Relaxed surfaces of La3YO (Pm-3m)

Miller indices refer to the conventional cell with roughly a = 5.2 Å. A slab's termination, or an adsorbate's site, needn't be the most stable one. Unless it was free, the lattice is the bulk crystal's, which may come from another functional.

A (111) slab (24 La, 8 O and 8 Y atoms), relaxed in r2SCAN+rVV10:
40
Lattice="7.304 0 0 0 12.651 0 0 0 27.5675" pbc="T T F"
La 1.935 1.162 9.325
La 5.369 1.162 9.325
La 0 10.371 9.325
La 3.652 4.171 9.37
Y 0 4.269 9.399
La 1.704 7.387 9.364
La 5.6 7.387 9.364
Y 3.652 10.479 9.433
O 0 12.646 9.52
O 3.652 2.162 10.821
O 0 8.388 10.85
Y 0 -0.001 11.976
Y 3.652 6.33 12.106
La 1.82 3.174 12.305
La 5.484 3.174 12.305
La 0 6.309 12.331
La 1.841 9.493 12.282
La 5.463 9.493 12.282
La 3.652 12.641 12.271
O 0 4.201 13.8
O 3.652 10.559 13.767
La 3.652 8.451 15.236
La 0 2.118 15.297
La 1.811 5.266 15.286
La 5.493 5.266 15.286
La 1.832 11.586 15.262
La 5.472 11.586 15.262
Y 0 8.43 15.461
Y 3.652 2.11 15.592
O 3.652 6.371 16.718
O 0 12.597 16.747
O 3.652 2.113 18.048
Y 0 4.281 18.134
La 1.717 0.947 18.242
La 5.587 0.947 18.242
La 3.652 4.388 18.242
La 1.948 7.372 18.203
La 5.356 7.372 18.203
Y 3.652 10.49 18.168
La 0 10.588 18.198

A (111) slab with La3Y beyond the crystal's formula (15 La, 4 O and 5 Y atoms), relaxed in r2SCAN+rVV10:
24
Lattice="7.304 0 0 3.652 6.3255 0 0 0 27.5675" pbc="T T F"
La 1.688 0.975 7.844
La 5.616 0.975 7.844
La 3.652 4.376 7.844
Y 7.304 4.217 7.933
O 0 0 9.367
Y 3.652 2.108 10.58
La 7.304 2.125 10.809
La 5.493 5.263 10.809
La 9.115 5.263 10.809
O 7.304 4.217 12.362
Y 0 0 13.784
La 3.652 0 13.784
La 1.826 3.163 13.784
La 5.478 3.163 13.784
O 3.652 2.108 15.206
La 1.841 1.063 16.759
La 5.463 1.063 16.759
La 3.652 4.2 16.759
Y 7.304 4.217 16.988
O 0 0 18.2
Y 3.652 2.108 19.634
La 7.304 1.95 19.724
La 5.34 5.351 19.724
La 9.268 5.351 19.724

A (111) slab with O beyond the crystal's formula (15 La, 6 O and 5 Y atoms), relaxed in r2SCAN+rVV10:
26
Lattice="7.304 0 0 3.652 6.3255 0 0 0 30.5493" pbc="T T F"
La 7.304 2.24 9.352
La 5.592 5.206 9.352
La 9.017 5.206 9.352
O 0 0 9.548
Y 3.652 2.108 9.486
O 7.304 4.217 10.838
Y 0 0 12.025
La 3.652 0.024 12.297
La 1.847 3.151 12.297
La 5.457 3.151 12.297
O 3.652 2.108 13.858
La 1.826 1.054 15.275
La 5.478 1.054 15.275
La 3.652 4.217 15.275
Y 7.304 4.217 15.275
O 0 0 16.691
La 7.304 2.084 18.252
La 5.457 5.283 18.252
La 9.151 5.283 18.252
Y 3.652 2.108 18.524
O 7.304 4.217 19.711
O 3.652 2.108 21.001
Y 0 0 21.063
La 5.592 3.228 21.197
La 9.017 3.228 21.197
La 7.304 6.194 21.197

A (111) slab with La6Y2 beyond the crystal's formula (24 La, 6 O and 8 Y atoms), relaxed in r2SCAN+rVV10:
38
Lattice="7.304 0 0 0 12.651 0 0 0 27.5675" pbc="T T F"
La 0 10.383 9.148
La 1.94 1.16 9.314
La 5.364 1.16 9.314
Y 0 4.281 9.3
La 3.652 4.288 9.396
La 1.895 7.348 9.399
La 5.409 7.348 9.399
Y 3.652 10.524 9.438
O 0 12.623 9.51
O 3.652 2.181 10.788
Y 0 12.587 11.936
La 0 6.231 12.245
La 3.652 0.004 12.268
La 1.809 3.156 12.285
La 5.495 3.156 12.285
Y 3.652 6.356 12.283
La 1.912 9.528 12.267
La 5.392 9.528 12.267
O 0 4.139 13.765
O 3.652 10.621 13.803
La 0 2.105 15.3
La 1.74 5.232 15.3
La 5.564 5.232 15.3
Y 0 8.403 15.284
La 3.652 8.528 15.323
La 1.843 11.603 15.282
La 5.461 11.603 15.282
Y 3.652 2.173 15.631
O 0 12.578 16.779
O 3.652 2.136 18.058
Y 0 4.236 18.13
La 1.757 7.411 18.169
La 5.547 7.411 18.169
La 0 10.471 18.171
La 1.712 0.948 18.254
La 5.592 0.948 18.254
Y 3.652 10.478 18.268
La 3.652 4.376 18.42

A (111) slab with La12Y4 beyond the crystal's formula (24 La, 4 O and 8 Y atoms), relaxed in r2SCAN+rVV10:
36
Lattice="7.304 0 0 0 12.651 0 0 0 24.5856" pbc="T T F"
La 0 1.993 7.802
La 1.906 5.334 7.787
La 5.398 5.334 7.787
La 3.652 8.278 7.827
La 1.693 11.65 7.815
La 5.611 11.65 7.815
Y 3.652 2.113 7.86
Y 0 8.423 7.96
O 0 0.007 9.331
Y 0 4.255 10.628
Y 3.652 10.489 10.579
La 1.837 1.045 10.777
La 5.467 1.045 10.777
La 3.652 4.131 10.778
La 1.764 7.428 10.822
La 5.54 7.428 10.822
La 0 10.545 10.807
O 3.652 2.046 12.254
O 0 8.497 12.331
La 1.888 3.115 13.763
La 5.416 3.115 13.763
La 0 6.411 13.807
La 1.815 9.498 13.809
La 5.489 9.498 13.809
La 3.652 12.649 13.779
Y 0 0.054 14.007
Y 3.652 6.287 13.958
O 3.652 10.536 15.254
Y 3.652 2.12 16.626
Y 0 8.429 16.726
La 0 2.265 16.759
La 1.746 5.209 16.799
La 5.558 5.209 16.799
La 3.652 8.549 16.783
La 1.959 11.543 16.77
La 5.345 11.543 16.77
